Relaxed crystal structures

Lu2Ni3Ga (R-3m), relaxed in r2SCAN:
{"group": "R-3m", "cell": {"a": 5.131, "c": 12.007}, "sites": [["Lu", "6c", 0, 0, 0.3758], ["Ni", "9d", 0.5, 0, 0.5], ["Ga", "3a", 0, 0, 0]]}

LuNiBi (P63mc), relaxed in r2SCAN:
{"group": "P6_3mc", "cell": {"a": 4.439, "c": 7.328}, "sites": [["Lu", "2a", 0, 0, 0], ["Ni", "2b", "1/3", "2/3", 0.3614], ["Bi", "2b", "1/3", "2/3", 0.7399]]}

LuNiGa (Imm2), relaxed in r2SCAN:
{"group": "Imm2", "cell": {"a": 4.153, "b": 6.827, "c": 7.213}, "sites": [["Lu", "2a", 0, 0, 0.54], ["Lu", "2b", 0, 0.5, 0.4576], ["Ni", "4d", 0, 0.2075, 0.1604], ["Ga", "4d", 0, 0.2977, 0.8306]]}

LuNi2Tl (Fm-3m), relaxed in r2SCAN:
{"group": "Fm-3m", "cell": {"a": 6.4}, "sites": [["Lu", "4a", 0, 0, 0], ["Tl", "4b", 0.5, 0.5, 0.5], ["Ni", "8c", 0.25, 0.25, 0.25]]}
